Relaxed structures from a DFT study of a free-standing (111) film of 2 cation layers cut from polar orthorhombic (Pca21) Hf0.5Zr0.5O2; polar axis c, Hf and Zr in alternate planes, with 1 × (OH⁻ added on the positive face and H⁺ added on the negative face) per 45 Å² cell

They can include metastable forms, forms that only their symmetry keeps from distorting, and reference structures, such as a clean host or a free molecule. Many lattices were held, and may come from another functional. Learned potentials proposed many of the starting structures, and made any amorphous part.

A film (2 H, 4 Hf, 17 O and 4 Zr atoms), relaxed in r2SCAN+rVV10:
27
Lattice="7.1419 0 0 3.5415 6.3552 0 0 0 21.2" pbc="T T F"
H 6.085 5.26 6.994
O 6.29 4.479 7.515
O 0.961 0.113 8.246
O 8.812 5.789 8.373
O 3.644 2.5 8.496
Zr 3.51 4.909 9.002
Zr 1.846 1.617 9.219
O 6.921 2.466 9.194
Hf 5.191 1.336 9.318
Hf 7.199 4.601 9.271
O 3.38 0.225 9.901
O 9.04 3.705 9.982
O 5.165 4.455 10.149
O 6.508 0.003 10.497
O 1.624 1.431 11.248
O 4.613 2.005 11.198
O 7.275 4.645 11.587
Zr 5.345 3.776 12.05
Zr 3.499 0.375 12.127
Hf 8.759 3.291 12.058
Hf 7.048 0.273 12.369
O 3.307 4.372 12.415
O 6.911 2.413 12.781
O 5.308 5.76 12.887
O 5.188 0.111 13.129
O 2.698 1.968 13.435
H 3.168 2.291 14.206

A film (2 H, 4 Hf, 17 O and 4 Zr atoms), relaxed in r2SCAN+rVV10:
27
Lattice="7.1419 0 0 3.5415 6.3552 0 0 0 21" pbc="T T F"
H 5.789 5.323 6.976
O 5.805 4.562 7.566
O 0.821 0.283 8.057
O 8.741 5.739 8.176
O 3.654 2.52 8.3
Zr 3.6 4.906 8.744
Zr 1.839 1.683 9.047
O 6.88 2.554 9.036
Hf 5.201 1.319 9.125
Hf 7.176 4.636 9.137
O 3.348 0.27 9.706
O 9.062 3.731 9.808
O 5.093 4.545 10.051
O 6.472 0.025 10.3
O 4.599 2.036 10.995
O 1.594 1.457 11.071
O 7.252 4.667 11.359
Zr 3.475 0.407 11.936
Hf 8.744 3.322 11.875
Zr 5.311 3.792 11.9
Hf 7.028 0.288 12.167
O 3.279 4.407 12.281
O 6.898 2.451 12.606
O 5.3 5.786 12.711
O 5.162 0.14 12.93
O 2.696 1.995 13.242
H 3.154 2.31 14.024

A film (2 H, 4 Hf, 17 O and 4 Zr atoms), relaxed in r2SCAN+rVV10:
27
Lattice="7.1419 0 0 3.5415 6.3552 0 0 0 20.9" pbc="T T F"
H 5.803 3.731 6.975
O 5.758 4.544 7.487
O 0.829 0.268 8.015
O 8.77 5.708 8.083
O 3.705 2.508 8.19
Zr 3.633 4.883 8.635
Zr 1.879 1.665 8.945
O 6.902 2.536 8.893
Hf 5.237 1.276 9.046
Hf 7.187 4.621 9.039
O 3.374 0.254 9.605
O 9.07 3.706 9.704
O 5.112 4.552 9.974
O 6.465 0.007 10.231
O 4.611 2.026 10.901
O 1.611 1.433 10.967
O 7.273 4.65 11.258
Zr 3.494 0.389 11.843
Hf 8.761 3.299 11.774
Zr 5.324 3.78 11.809
Hf 7.043 0.27 12.085
O 3.291 4.389 12.195
O 6.917 2.435 12.506
O 5.32 5.769 12.626
O 5.174 0.132 12.847
O 2.707 1.976 13.144
H 3.164 2.294 13.925
